Relaxed crystal structures

Mn3GeO5 (C222), relaxed in r2SCAN+U:
{"group": "C222", "cell": {"a": 4.639, "b": 21.939, "c": 4.913}, "sites": [["Mn", "2a", 0, 0, 0], ["Mn", "2c", 0.5, 0, 0.5], ["Mn", "4h", 0, 0.1061, 0.5], ["Mn", "4g", 0, 0.6069, 0], ["Ge", "4g", 0, 0.2051, 0], ["O", "8l", 0.2535, 0.0532, 0.2507], ["O", "8l", 0.7977, 0.1577, 0.2143], ["O", "4k", 0.25, 0.25, 0.1817]]}

Na2Mn5Ge2O10 (C2), relaxed in r2SCAN+U:
{"group": "C2", "cell": {"a": 4.692, "b": 21.994, "c": 5.067, "beta": 89.55}, "sites": [["Mn", "2a", 0, -0.0007, 0], ["Mn", "2b", 0, 0.501, 0.5], ["Mn", "2b", 0, 0.101, 0.5], ["Na", "2a", 0, 0.6049, 0], ["Ge", "2a", 0, 0.206, 0], ["Na", "2b", 0, 0.7141, 0.5], ["Ge", "2a", 0, 0.8019, 0], ["Mn", "2b", 0, 0.9001, 0.5], ["Mn", "2a", 0, 0.3968, 0], ["O", "4c", 0.235, 0.0472, 0.2649], ["O", "4c", 0.8181, 0.1642, 0.2367], ["O", "4c", 0.2526, 0.2535, 0.166], ["O", "4c", 0.2584, 0.9455, 0.7506], ["O", "4c", 0.8009, 0.8445, 0.7795]]}

Mn2GeO4 (I-42m), relaxed in r2SCAN+U:
{"group": "I-42m", "cell": {"a": 5.029, "c": 8.024}, "sites": [["Ge", "2a", 0, 0, 0], ["Mn", "4d", 0, 0.5, 0.25], ["O", "8i", 0.2014, 0.2014, 0.1265]]}

Na2Mn5Ge2O10 (C2), relaxed in r2SCAN+U:
{"group": "C2", "cell": {"a": 5.084, "b": 20.715, "c": 4.974, "beta": 89.96}, "sites": [["Ge", "2a", 0, 0, 0], ["Mn", "2a", 0, 0.5941, 0], ["Mn", "2b", 0, 0.1003, 0.5], ["Mn", "2a", 0, 0.1947, 0], ["Na", "2b", 0, 0.7021, 0.5], ["Ge", "2b", 0, 0.3029, 0.5], ["Na", "2a", 0, 0.8044, 0], ["Mn", "2a", 0, 0.4036, 0], ["Mn", "2b", 0, 0.9075, 0.5], ["O", "4c", 0.2062, 0.0428, 0.217], ["O", "4c", 0.2454, 0.1439, 0.7664], ["O", "4c", 0.1893, 0.2591, 0.2704], ["O", "4c", 0.2101, 0.3533, 0.6973], ["O", "4c", 0.3002, 0.4473, 0.1926]]}
